Relaxed point defects in Pb5Zr3Ti2O15 (Cm)

Each is one defect in a periodic cell, named by the atoms that it adds and removes. Nearby atoms may have rearranged, and its site needn't be the most stable one. Unless it was free, the lattice is the bulk crystal's, which may come from another functional.

O in place of one Ti atom (O61Pb20Ti7Zr12, charge -3, atomic moments summing to 0.9 μB), loosely relaxed in r2SCAN:
100
Lattice="6.7094 2.8895 6.939 8.6435 -8.6685 0.0103 10.5775 2.8895 -6.9184" pbc="T T T"
O 15.154 -2.665 -6.196
O 12.898 -0.957 -5.864
O 17.561 -4.341 -5.232
O 9.225 1.282 -5.1
Ti 13.414 -2.867 -5.025
O 11.568 2.956 -4.746
O 11.691 -3.09 -4.42
O 14.121 -4.416 -4.151
Pb 11.163 0.075 -4.223
O 13.805 1.437 -3.984
Zr 18.184 -5.697 -3.882
O 14.019 -1.751 -3.631
O 16.243 -0.076 -3.311
O 16.351 -5.987 -3.06
Pb 16.12 -2.752 -2.902
Pb 7.59 0.262 -2.874
O 10.109 -1.322 -2.559
Zr 14.338 -5.701 -2.463
O 9.991 -4.407 -2.541
O 18.904 -4.354 -2.505
O 18.738 -1.579 -2.53
Zr 14.297 0.052 -2.503
O 10.283 1.423 -2.519
O 12.354 -5.668 -1.985
O 21.036 -2.865 -1.934
O 12.417 -0.082 -1.733
Pb 12.215 -2.772 -1.474
Pb 12.136 2.928 -1.506
Pb 3.752 0.27 -1.431
O 14.826 -4.147 -1.291
O 15.11 -1.384 -1.152
O 6.075 1.372 -1.242
Ti 19.09 -2.854 -1.062
O 6.113 -1.394 -1.136
O 15.016 1.378 -1.094
Ti 10.497 -5.719 -0.975
Ti 10.474 0.046 -0.989
O 14.767 4.355 -1.04
O 8.595 0.136 -0.694
O 17.321 -3.007 -0.56
O 8.682 -5.822 -0.544
O 17.15 3.053 -0.489
Pb 16.948 0.045 -0.256
Pb 17.371 -5.69 -0.059
Pb 8.7 -2.968 -0.05
O 11.212 -7.025 0.149
O 19.755 -4.399 0.133
O 10.962 -4.2 0.11
O 19.748 -1.637 0.203
O 10.936 -1.374 0.17
O 2.595 -1.087 0.241
O 19.319 0.886 0.209
O 10.985 1.466 0.171
Zr 6.584 -5.808 0.323
Zr 15.246 -2.855 0.343
Zr 6.715 0.025 0.386
Zr 15.233 2.912 0.357
Pb 4.338 -2.637 0.55
O 13.268 -2.744 0.816
Pb 21.594 -2.917 0.99
O 4.753 0.172 0.986
O 13.276 2.761 0.961
Pb 12.962 -0.018 1.124
Pb 13.243 -5.951 1.273
O 7.362 -4.321 1.457
O 15.913 -4.31 1.545
O 7.339 -1.483 1.542
O 16.035 -1.387 1.538
O 16.176 1.409 1.539
O 7.301 1.584 1.51
Ti 11.478 -2.917 1.802
Ti 11.485 2.891 1.811
Ti 2.84 -0.016 1.852
O 9.641 -2.955 2.207
O 9.625 2.995 2.155
Pb 9.601 -5.813 2.738
Pb 18.07 -2.753 2.699
O 11.953 -4.341 2.837
O 11.912 -7.111 2.88
O 20.634 -4.329 2.877
O 11.928 -1.444 2.879
O 11.848 1.438 2.934
Zr 7.563 -2.985 3.037
Zr 16.307 -5.687 3.088
Pb 9.461 -0.036 3.123
Zr 16.278 0.025 3.112
O 14.306 0.039 3.431
O 14.321 -5.774 3.582
Pb 14.451 -2.888 4.177
Pb 6.226 -0.074 4.25
O 8.124 -1.497 4.296
O 8.117 1.466 4.345
O 16.839 -4.229 4.425
Zr 12.45 -5.808 4.534
Zr 12.52 0.025 4.462
O 10.628 -0.326 5.212
Pb 10.29 -2.789 5.367
O 12.916 -4.169 5.63
O 13.223 -1.446 5.656
Pb 7.177 2.342 6.538

O in place of one Ti atom (O61Pb20Ti7Zr12, charge -5, atomic moments summing to 0.9 μB), loosely relaxed in r2SCAN:
100
Lattice="6.7094 2.8895 6.939 8.6435 -8.6685 0.0103 10.5775 2.8895 -6.9184" pbc="T T T"
O 15.425 -3.281 -5.793
O 9.229 1.399 -5.36
O 18.088 -4.257 -5.271
Ti 13.496 -2.907 -5.07
O 11.647 2.757 -4.631
Pb 20.053 -2.957 -4.179
O 13.986 -1.464 -4.051
Pb 11.182 -0.058 -4.109
O 13.812 -4.47 -3.978
Zr 18.233 -5.783 -3.931
O 14.037 1.607 -3.947
O 16.267 -5.705 -3.388
O 16.313 0.242 -3.05
Pb 16.38 -2.962 -2.766
Pb 7.758 0.079 -2.767
O 10.231 -4.348 -2.574
O 18.885 -4.387 -2.539
O 18.613 -1.641 -2.52
O 10.02 -1.42 -2.494
Zr 14.331 -0.02 -2.453
O 9.991 1.309 -2.547
Zr 14.364 -5.773 -2.393
O 12.289 -0.112 -2.006
O 20.968 -2.75 -1.869
O 12.422 -5.781 -1.769
Pb 3.557 0.078 -1.744
Pb 12.223 -2.908 -1.468
Pb 12.217 2.884 -1.487
O 14.931 -1.568 -1.303
O 14.941 -4.293 -1.194
O 6.419 1.399 -1.232
O 6.235 -1.365 -1.147
O 14.46 4.283 -1.075
Ti 10.547 -5.791 -0.991
Ti 19.189 -2.885 -0.976
Ti 10.482 -0.052 -0.96
O 14.451 1.303 -0.952
O 16.758 2.801 -0.983
O 8.689 -5.566 -0.621
O 17.311 -3.098 -0.588
O 8.66 -0.054 -0.55
Pb 17.772 0.81 -0.334
Pb 17.758 4.817 -0.328
Pb 8.803 -3.082 -0.081
Pb 17.337 -5.638 -0.043
O 19.723 -4.492 0.128
O 10.995 -4.173 0.097
O 11.064 -1.441 0.147
O 11.07 1.357 0.133
O 2.767 -0.845 0.152
O 20.077 0.831 0.183
O 11.055 -6.935 0.339
Zr 15.272 -2.811 0.342
Zr 15.146 2.855 0.305
Zr 6.669 -5.851 0.372
O 19.639 -1.783 0.387
Zr 6.69 0.026 0.395
Pb 3.797 -2.877 0.638
O 13.301 -2.827 0.847
O 18.672 2.875 0.787
O 13.23 2.74 1.039
Pb 13.016 0.16 1.129
O 4.837 0.396 1.11
Pb 13.128 -5.859 1.204
Pb 21.769 -2.778 1.196
O 7.267 -4.255 1.491
O 15.904 -4.342 1.546
O 16.029 -1.482 1.62
O 7.411 1.529 1.597
O 16.021 1.526 1.65
Ti 11.519 -2.878 1.799
O 7.188 -1.344 1.805
Ti 2.841 0.077 1.821
Ti 11.47 2.964 1.831
O 9.622 -2.957 2.153
O 9.623 3.042 2.167
O 18.369 0.029 2.324
Pb 18.174 -2.662 2.612
O 11.859 -7.058 2.935
O 11.995 -4.282 2.895
O 11.903 -1.455 2.909
O 11.82 1.426 2.946
O 20.595 -4.351 2.962
Pb 9.397 0.009 3.049
Zr 16.287 -0.012 3.024
Zr 16.23 -5.687 3.087
Zr 7.566 -2.97 3.076
O 14.325 -0.056 3.534
O 14.305 -5.875 3.636
Pb 5.627 -0.182 3.623
Pb 14.366 -2.85 4.189
O 8.396 -1.663 4.405
O 8.409 1.617 4.378
O 16.86 -4.253 4.513
Zr 12.496 0.064 4.507
Zr 12.392 -5.779 4.559
Pb 10.425 -2.643 5.131
O 10.587 -0.176 5.12
O 13.118 -4.282 5.699
O 12.979 -1.559 5.674

O in place of one Pb atom (O61Pb19Ti8Zr12, charge -2), loosely relaxed in r2SCAN:
100
Lattice="6.7094 2.8895 6.939 8.6435 -8.6685 0.0103 10.5775 2.8895 -6.9184" pbc="T T T"
O 15.209 -2.936 -6.055
Pb 15.209 -0.013 -5.621
O 17.918 -4.378 -5.397
O 9.125 1.506 -5.416
Ti 13.473 -2.935 -5.11
O 11.547 2.778 -4.78
Pb 20.031 -2.808 -4.176
Pb 11.393 -0.045 -4.173
O 13.894 -1.435 -4.06
O 13.908 1.447 -4.057
O 13.862 -4.373 -4.029
Zr 18.241 -5.775 -3.811
O 16.236 -5.785 -3.422
O 16.212 0.032 -3.41
Pb 16.411 -2.887 -2.756
Pb 7.781 0.093 -2.769
Pb 16.353 2.828 -2.769
O 10.401 -4.359 -2.567
O 18.741 -4.272 -2.559
O 10.068 1.323 -2.551
O 18.673 -1.536 -2.537
O 10.195 -1.434 -2.547
Zr 14.34 -5.774 -2.406
Zr 14.33 -0.021 -2.382
O 12.399 -5.958 -1.859
O 20.965 -2.882 -1.908
O 12.362 0.027 -1.855
Pb 12.132 -2.913 -1.48
Pb 3.588 0.057 -1.453
Pb 12.237 2.903 -1.353
O 6.381 1.388 -1.252
O 15.006 1.499 -1.258
O 14.927 -4.277 -1.224
O 14.994 -1.511 -1.247
O 6.279 -1.398 -1.249
O 14.834 4.225 -1.238
Ti 10.459 -5.78 -1.051
Ti 19.193 -2.838 -0.952
Ti 10.586 0.012 -0.912
O 8.584 -5.662 -0.706
O 17.308 -2.95 -0.575
O 8.693 -0.128 -0.59
O 17.302 3.024 -0.605
Pb 17.327 -5.631 -0.056
Pb 8.707 -2.734 -0.053
Pb 17.461 0.005 -0.043
O 10.902 -7.264 0.075
O 11.036 -4.407 0.106
O 19.68 -4.325 0.113
O 2.396 -1.424 0.126
O 19.622 1.445 0.132
O 10.975 -1.541 0.162
O 19.6 -1.423 0.192
O 10.941 1.491 0.162
Zr 6.666 -5.76 0.332
Zr 6.621 0.018 0.338
Zr 15.214 -2.84 0.361
Zr 15.257 2.82 0.373
O 4.628 0.029 0.815
O 13.27 -3.002 0.91
O 13.272 2.899 0.873
Pb 13.017 -5.643 1.17
Pb 21.899 -3.028 1.298
O 15.878 -4.4 1.496
O 7.231 -1.511 1.531
O 7.216 -4.304 1.595
O 16.023 -1.477 1.625
O 7.373 1.437 1.566
O 16.158 1.466 1.554
Ti 11.508 -2.774 1.815
Ti 2.84 -0.029 1.777
Ti 11.479 2.822 1.842
O 9.602 3.018 2.138
O 9.614 -2.896 2.215
O 18.314 -0.003 2.203
Pb 18.125 -2.897 2.709
Pb 9.467 0.106 2.74
O 11.858 -7.206 2.825
O 11.891 -4.37 2.839
O 20.633 -4.338 2.861
O 11.944 -1.518 3.001
O 11.661 1.491 3.033
Zr 16.235 -5.769 3.075
Zr 7.654 -2.86 3.127
Zr 16.3 -0.017 3.072
O 14.193 0.482 3.173
O 14.259 -5.769 3.532
Pb 14.302 -3.072 4.058
O 16.712 -4.176 4.303
O 14.556 -0.5 4.262
O 8.062 -1.295 4.379
O 8.266 1.454 4.362
Zr 12.361 -5.83 4.493
Zr 12.401 0.023 4.453
O 10.411 -0.074 5.028
Pb 10.492 -2.711 5.506
O 12.965 -4.298 5.665
O 12.653 -1.551 5.779
Ti 8.607 0.031 5.949
Pb 6.736 2.811 6.875

O in place of one Pb atom (O61Pb19Ti8Zr12, charge -4), loosely relaxed in r2SCAN:
100
Lattice="6.7094 2.8895 6.939 8.6435 -8.6685 0.0103 10.5775 2.8895 -6.9184" pbc="T T T"
O 15.342 -3.102 -5.897
O 9.456 1.416 -5.379
O 17.997 -4.301 -5.241
Ti 13.463 -2.829 -4.995
O 11.654 2.907 -4.586
Pb 11.316 -0.01 -4.193
O 13.852 -4.508 -4.067
O 14.019 1.521 -3.947
Zr 18.201 -5.78 -3.841
O 13.994 -1.531 -3.841
O 16.248 -5.859 -3.39
O 16.396 -0.065 -3.216
Pb 16.472 -2.556 -2.878
Pb 7.319 -0.019 -2.921
O 18.712 -1.741 -2.607
O 10.202 -4.289 -2.502
O 10.249 -1.354 -2.516
O 10.23 1.355 -2.541
Zr 14.362 -5.703 -2.388
O 18.874 -4.436 -2.43
Zr 14.382 0.023 -2.411
O 18.979 0.783 -1.955
O 12.369 -5.798 -1.864
O 21.077 -2.85 -1.794
O 12.48 -0.006 -1.774
Pb 12.147 -2.785 -1.453
Pb 12.113 2.889 -1.504
Pb 3.697 0.043 -1.396
O 6.008 -1.265 -1.332
Pb 20.982 -0.082 -1.299
O 6.285 1.379 -1.276
O 15.049 -1.462 -1.187
O 15.011 1.527 -1.188
O 15.025 4.346 -1.16
O 14.94 -4.329 -1.098
Ti 19.161 -2.9 -1.021
Ti 10.418 0.024 -1.028
Ti 10.586 -5.73 -0.929
O 17.507 2.878 -0.771
O 8.687 -5.617 -0.583
O 8.622 -0.038 -0.634
O 17.336 -2.971 -0.543
Pb 17.225 -5.538 -0.093
Pb 8.589 -3.024 -0.116
Pb 17.594 0.182 -0.067
O 19.66 -1.5 0.138
O 11.062 1.455 0.131
O 11.019 -7.134 0.196
O 19.738 -4.373 0.181
O 11.049 -4.255 0.172
O 11.053 -1.378 0.15
O 2.547 -1.207 0.35
Zr 15.258 2.881 0.347
Zr 6.691 -5.788 0.396
Zr 15.253 -2.799 0.377
Zr 6.716 0.002 0.357
O 19.859 1.241 0.484
Pb 4.196 -2.859 0.772
O 13.288 -2.793 0.871
O 4.749 0.218 0.927
O 13.371 2.88 0.931
Pb 12.859 -0.027 1.061
Pb 21.702 -2.853 1.244
O 7.086 -1.765 1.229
Pb 13.361 -5.929 1.281
O 7.165 1.656 1.457
O 15.977 -4.285 1.584
O 16.107 1.517 1.64
O 7.435 -4.369 1.66
O 15.922 -1.422 1.715
Ti 11.5 -2.927 1.837
Ti 2.828 0.006 1.84
Ti 11.449 2.888 1.783
O 9.626 2.975 2.145
O 9.65 -2.942 2.201
O 18.339 -0.056 2.346
Pb 9.366 -5.709 2.646
Pb 18.076 -2.723 2.765
O 12.066 -7.154 2.935
O 11.988 -4.297 2.932
O 11.971 -1.437 2.89
O 11.95 1.442 2.853
O 11.993 4.247 2.921
Zr 16.368 -5.779 3.073
Zr 7.705 -2.634 3.051
Zr 16.201 0.038 3.137
O 7.792 -0.473 3.33
O 14.365 -5.725 3.558
O 14.314 0.112 3.782
Pb 5.398 0.041 3.917
Pb 14.575 -3.015 4.149
O 16.712 -4.118 4.355
Zr 12.423 -5.733 4.539
Zr 12.312 -0.062 4.452
O 8.33 1.765 4.629
Ti 8.441 -0.156 5.003
O 10.359 -0.083 5.201
O 13.13 -4.228 5.704
O 12.894 -1.355 5.902
Pb 7.014 2.484 6.712

O in place of one Pb atom (O61Pb19Ti8Zr12, charge +1, atomic moments summing to 0.9 μB), loosely relaxed in r2SCAN:
100
Lattice="6.7094 2.8895 6.939 8.6435 -8.6685 0.0103 10.5775 2.8895 -6.9184" pbc="T T T"
O 15.207 -2.846 -6.085
O 17.786 -4.437 -5.406
O 9.359 1.47 -5.37
Ti 13.454 -2.867 -5.075
O 11.582 3.054 -4.709
Pb 20.089 -2.908 -4.178
O 13.95 -4.365 -4.072
Pb 11.348 0.004 -4.126
O 13.882 -1.459 -3.991
O 13.853 1.467 -4.021
Zr 18.222 -5.775 -3.78
O 16.252 -5.837 -3.364
O 16.279 0.124 -3.345
Pb 7.664 -0.101 -2.804
Pb 16.12 2.915 -2.779
Pb 16.379 -2.898 -2.747
O 18.689 -4.152 -2.57
O 10.004 -4.522 -2.55
O 10.09 -1.383 -2.494
O 18.756 -1.363 -2.458
O 10.185 1.404 -2.533
Zr 14.381 -5.772 -2.412
Zr 14.342 -0.019 -2.414
O 12.384 -5.733 -1.937
O 21.002 -2.82 -1.945
O 12.378 -0.011 -1.802
Pb 12.268 -2.918 -1.393
Pb 20.982 -0.2 -1.384
Pb 3.711 0.133 -1.417
Pb 12.34 2.833 -1.371
O 6.402 -1.41 -1.268
O 6.131 1.303 -1.258
O 14.961 -4.274 -1.21
O 14.979 -1.49 -1.24
O 14.901 1.542 -1.233
O 14.861 4.278 -1.198
Ti 10.472 -5.81 -1.043
Ti 19.177 -2.917 -0.961
Ti 10.561 -0.028 -0.938
O 17.321 2.91 -0.705
O 8.667 -5.91 -0.562
O 8.664 0.089 -0.596
O 17.327 -2.843 -0.523
Pb 8.651 -2.808 -0.118
Pb 8.857 2.71 -0.098
Pb 17.354 -0.107 -0.001
O 11.06 -4.385 0.09
O 19.719 -4.341 0.102
O 11.184 -7.195 0.173
O 10.981 -1.483 0.176
O 19.736 -1.471 0.163
O 11.009 1.495 0.154
Zr 6.622 -5.794 0.343
Zr 15.282 -2.87 0.348
O 2.236 -1.369 0.26
O 19.531 1.396 0.3
Zr 6.687 0.036 0.37
Zr 15.34 2.882 0.39
O 13.268 -2.842 0.804
O 4.666 -0.166 0.849
O 13.332 2.842 0.892
Pb 12.984 -5.699 1.093
Pb 21.81 -2.904 1.279
Pb 4.692 -2.71 1.258
Pb 13.264 -0.007 1.355
O 7.231 -1.589 1.454
O 15.856 -1.314 1.521
O 7.244 1.577 1.508
O 7.277 -4.359 1.624
O 16.024 1.431 1.606
O 15.869 -4.208 1.742
Ti 11.456 -2.815 1.82
Ti 2.834 0.021 1.811
Ti 11.495 2.84 1.838
O 9.641 2.976 2.117
O 9.636 -2.962 2.169
O 18.288 -0.136 2.249
Pb 18.221 -2.923 2.734
O 11.991 -4.351 2.807
O 12.024 -7.197 2.867
O 20.566 -4.306 2.852
O 11.984 -1.472 2.948
Zr 16.257 -5.676 2.995
Zr 7.657 -2.961 3.011
O 11.959 1.464 2.955
Zr 16.293 -0.03 3.15
O 8.655 0.007 3.435
O 14.288 0.009 3.521
O 14.422 -5.856 3.784
Pb 14.322 -2.772 4.117
O 8.401 -1.088 4.219
O 8.418 1.102 4.197
Zr 12.446 -5.767 4.474
O 16.983 -4.445 4.488
Zr 12.271 0.011 4.552
O 10.489 0.026 5.474
O 12.834 -4.19 5.669
O 13.12 -1.45 5.711
Ti 8.666 -0.003 6.244
Pb 15.365 -5.741 6.9

O in place of one Pb atom (O61Pb19Ti8Zr12, charge -1, atomic moments summing to 0.9 μB), loosely relaxed in r2SCAN:
100
Lattice="6.7094 2.8895 6.939 8.6435 -8.6685 0.0103 10.5775 2.8895 -6.9184" pbc="T T T"
O 15.207 -2.953 -6.051
Pb 15.192 -0.018 -5.628
O 17.92 -4.371 -5.405
O 9.126 1.502 -5.416
Ti 13.48 -2.943 -5.106
O 11.543 2.79 -4.772
Pb 20.018 -2.837 -4.171
Pb 11.397 -0.036 -4.185
O 13.889 -1.438 -4.058
O 13.899 1.45 -4.057
O 13.85 -4.368 -4.014
Zr 18.234 -5.772 -3.821
O 16.229 -5.788 -3.433
O 16.208 0.036 -3.413
Pb 16.386 -2.901 -2.761
Pb 16.351 2.824 -2.773
Pb 7.818 0.093 -2.73
O 10.419 -4.365 -2.575
O 18.744 -4.274 -2.567
O 18.695 -1.531 -2.542
O 10.203 -1.432 -2.546
O 10.035 1.315 -2.549
Zr 14.344 -5.785 -2.412
Zr 14.332 -0.018 -2.385
O 12.404 -5.975 -1.856
O 20.971 -2.878 -1.899
O 12.357 0.04 -1.858
Pb 12.157 -2.912 -1.471
Pb 3.572 0.051 -1.45
Pb 12.238 2.911 -1.355
O 6.413 1.368 -1.274
O 15.005 1.505 -1.262
O 14.918 -4.282 -1.23
O 14.98 -1.516 -1.246
O 6.28 -1.401 -1.246
O 14.838 4.238 -1.234
Ti 10.462 -5.767 -1.055
Ti 19.186 -2.833 -0.956
Ti 10.605 0.007 -0.907
O 8.583 -5.635 -0.719
O 17.3 -2.944 -0.586
O 8.695 -0.152 -0.591
O 17.29 3.003 -0.604
Pb 17.346 -5.609 -0.06
Pb 17.473 0.032 -0.06
Pb 8.712 -2.727 -0.028
O 10.891 -7.257 0.072
O 11.042 -4.398 0.103
O 19.661 -4.333 0.102
O 2.377 -1.424 0.134
O 19.621 1.446 0.125
O 10.99 -1.537 0.165
O 19.602 -1.43 0.195
O 10.941 1.486 0.163
Zr 6.664 -5.747 0.331
Zr 6.604 0.012 0.34
Zr 15.224 -2.836 0.369
Zr 15.258 2.817 0.375
O 4.617 0.032 0.809
O 13.278 -2.997 0.91
O 13.266 2.892 0.862
Pb 13.005 -5.627 1.164
Pb 21.902 -3.048 1.296
O 15.901 -4.401 1.489
O 7.243 -1.518 1.518
O 16.155 1.455 1.549
O 7.24 -4.298 1.585
O 16 -1.472 1.642
O 7.348 1.425 1.575
Ti 11.524 -2.763 1.823
Ti 2.834 -0.025 1.784
Ti 11.485 2.806 1.843
O 9.602 2.996 2.143
O 9.618 -2.863 2.198
O 18.313 0 2.188
Pb 18.141 -2.921 2.704
Pb 9.453 0.111 2.728
O 11.861 -7.197 2.828
O 11.885 -4.361 2.838
O 20.628 -4.341 2.851
O 11.96 -1.507 3.005
O 11.682 1.477 3.024
Zr 16.235 -5.778 3.068
Zr 7.644 -2.867 3.129
Zr 16.37 -0.02 3.07
O 14.207 0.461 3.233
O 14.264 -5.719 3.536
Pb 14.33 -3.115 4.067
O 16.69 -4.165 4.3
O 14.564 -0.484 4.268
O 8.052 -1.299 4.376
O 8.246 1.454 4.366
Zr 12.362 -5.833 4.486
Zr 12.353 0.021 4.491
O 10.387 -0.053 5.025
Pb 10.481 -2.736 5.515
O 12.983 -4.274 5.642
O 12.634 -1.532 5.806
Ti 8.591 0.034 5.951
Pb 6.734 2.807 6.868

O in place of one Pb atom (O61Pb19Ti8Zr12, charge -3, atomic moments summing to 0.9 μB), loosely relaxed in r2SCAN:
100
Lattice="6.7094 2.8895 6.939 8.6435 -8.6685 0.0103 10.5775 2.8895 -6.9184" pbc="T T T"
O 15.322 -3.113 -5.966
O 9.445 1.42 -5.363
O 17.992 -4.309 -5.254
Ti 13.441 -2.833 -4.981
O 11.646 2.907 -4.62
Pb 11.321 -0.005 -4.198
O 13.86 -4.492 -4.07
O 14.005 -1.527 -3.852
O 14.02 1.53 -3.938
Zr 18.194 -5.776 -3.833
O 16.26 -5.859 -3.353
O 16.408 -0.069 -3.199
Pb 16.443 -2.554 -2.893
Pb 7.31 -0.01 -2.928
O 18.673 -1.738 -2.616
O 10.198 -4.288 -2.517
O 10.233 -1.337 -2.525
O 10.258 1.38 -2.536
Zr 14.358 -5.701 -2.394
O 18.925 -4.409 -2.447
Zr 14.387 0.027 -2.409
O 19.191 0.768 -2.022
O 12.362 -5.803 -1.875
O 21.081 -2.7 -1.8
O 12.486 0.003 -1.769
Pb 12.155 -2.791 -1.459
Pb 12.115 2.848 -1.508
Pb 3.721 0.023 -1.389
O 6.034 -1.275 -1.325
O 6.267 1.379 -1.272
O 15.053 -1.466 -1.194
Pb 20.997 -0.164 -1.162
O 15.03 1.53 -1.186
O 15.017 4.357 -1.154
O 14.922 -4.331 -1.093
Ti 19.125 -2.915 -1.033
Ti 10.417 0.024 -1.035
Ti 10.593 -5.739 -0.948
O 17.547 2.827 -0.697
O 8.677 -5.612 -0.599
O 8.625 -0.005 -0.641
O 17.331 -2.989 -0.547
Pb 17.189 -5.582 -0.09
Pb 8.649 -3.007 -0.108
Pb 17.572 0.228 -0.059
O 11.058 -4.258 0.147
O 11.038 -1.379 0.139
O 11.064 1.468 0.138
O 11.005 -7.14 0.186
O 19.764 -4.349 0.165
O 19.642 -1.5 0.15
O 2.543 -1.214 0.349
Zr 6.717 -0.01 0.347
Zr 6.724 -5.789 0.379
Zr 15.252 -2.799 0.371
Zr 15.254 2.889 0.354
O 19.865 1.244 0.472
Pb 4.212 -2.863 0.779
O 13.284 -2.774 0.86
O 4.745 0.212 0.926
O 13.371 2.879 0.94
Pb 12.861 -0.033 1.064
Pb 21.66 -2.928 1.226
Pb 13.354 -5.918 1.273
O 7.148 -1.737 1.257
O 7.186 1.622 1.481
O 7.402 -4.363 1.643
O 15.956 -4.302 1.575
O 16.104 1.505 1.623
O 15.941 -1.419 1.698
Ti 11.505 -2.926 1.829
Ti 2.835 0.004 1.836
Ti 11.433 2.87 1.777
O 9.616 2.99 2.138
O 9.649 -2.98 2.154
O 18.33 -0.033 2.338
Pb 9.389 -5.718 2.661
Pb 18.067 -2.728 2.755
O 12.04 -7.144 2.935
O 12.003 -4.295 2.911
O 11.941 -1.432 2.883
O 11.935 1.449 2.862
O 11.994 4.252 2.907
Zr 7.72 -2.681 3.05
Zr 16.361 -5.769 3.078
Zr 16.189 0.041 3.137
O 14.357 -5.717 3.547
O 7.722 -0.555 3.474
O 14.298 0.09 3.766
Pb 5.393 0.038 3.914
Pb 14.563 -2.99 4.129
O 16.709 -4.119 4.348
Zr 12.298 -0.064 4.449
Zr 12.439 -5.729 4.525
O 8.308 1.736 4.625
Ti 8.469 -0.109 5.093
O 10.377 -0.004 5.249
O 13.111 -4.206 5.677
O 12.817 -1.399 5.877
Pb 7.017 2.533 6.778

Zr in place of one O atom (O59Pb20Ti8Zr13, charge +2), loosely relaxed in r2SCAN:
100
Lattice="6.7094 2.8895 6.939 8.6435 -8.6685 0.0103 10.5775 2.8895 -6.9184" pbc="T T T"
O 15.264 -2.795 -6.142
Pb 15.102 -0.178 -5.668
O 17.736 -4.408 -5.331
O 9.469 1.482 -5.341
Ti 13.385 -2.919 -5.102
O 11.769 3.434 -5.053
Pb 11.369 0.004 -4.186
O 14.056 -4.333 -4.08
O 13.959 -1.532 -3.991
O 13.639 1.296 -3.904
Zr 18.134 -5.78 -3.795
Pb 19.572 -2.757 -3.815
O 16.159 0.099 -3.379
O 16.269 -5.938 -3.206
Pb 16.047 -2.892 -2.858
Pb 7.779 -0.206 -2.858
O 10.375 1.506 -2.576
O 9.969 -1.273 -2.45
Zr 14.344 -5.855 -2.446
O 18.719 -4.28 -2.441
O 9.616 -4.223 -2.285
O 18.61 -1.449 -2.349
Zr 14.313 0.053 -2.326
O 12.296 -5.576 -2.136
O 20.996 -2.853 -1.829
O 12.363 -0.136 -1.718
Pb 12.168 2.909 -1.459
Ti 10.507 -5.658 -1.426
Pb 12.5 -2.924 -1.423
Pb 20.797 0.073 -1.44
O 14.94 -1.563 -1.262
O 14.763 -4.248 -1.238
O 6.529 -1.473 -1.205
O 14.933 4.292 -1.215
Pb 3.584 0.302 -1.106
O 14.908 1.484 -1.089
O 5.947 1.423 -1.025
Ti 10.559 -0.061 -0.943
Ti 19.101 -2.851 -0.844
O 8.662 0.259 -0.591
O 17.32 2.78 -0.572
O 17.297 -2.949 -0.411
Pb 8.628 -3.028 -0.198
O 9.12 -6.063 -0.068
Pb 17.367 0.309 -0.098
Pb 8.809 2.706 -0.125
O 11.034 -4.185 0.132
O 19.72 -4.276 0.207
O 19.581 1.347 0.242
O 11.017 1.593 0.194
Zr 6.624 -5.818 0.315
O 2.352 -1.51 0.27
O 19.698 -1.485 0.296
O 10.903 -1.332 0.333
Zr 6.698 -0.093 0.334
Zr 15.37 -2.846 0.382
Zr 15.276 2.942 0.39
O 13.291 -2.773 0.82
O 4.766 -0.341 0.994
O 13.339 2.963 1.034
Pb 21.712 -2.951 1.129
Zr 10.899 -6.104 1.2
Pb 13.934 -5.808 1.181
Pb 13.269 -0.207 1.278
O 7.201 1.534 1.545
O 15.727 -4.427 1.618
O 7.231 -4.281 1.585
O 16.055 1.49 1.615
Ti 11.407 -3.011 1.685
O 7.484 -1.377 1.669
O 15.733 -1.372 1.682
Ti 2.974 -0.187 1.833
Ti 11.529 2.757 1.807
O 9.596 2.996 2.148
Pb 18.341 -3.146 2.439
O 9.676 -2.85 2.372
O 18.292 -0.086 2.362
O 11.874 -4.568 2.697
Pb 9.565 -0.31 2.661
O 20.48 -4.251 2.841
O 3.425 1.391 2.774
O 12.108 -1.534 2.978
O 11.859 1.415 2.957
Zr 7.536 -2.831 3.132
Zr 16.293 0.008 3.122
Zr 7.76 2.812 3.202
O 14.267 0.242 3.46
O 14.361 -5.872 3.56
Pb 14.165 -2.872 3.858
Pb 5.817 0.118 4.163
O 16.788 -4.22 4.345
Zr 12.365 -5.807 4.422
O 8.233 -1.442 4.458
Zr 12.415 -0.021 4.528
O 8.167 1.284 4.461
O 10.512 -0.199 5.231
O 13.071 -4.235 5.581
O 13.357 -1.474 5.674
Ti 8.634 0.059 5.968
Pb 15.361 -5.675 6.847
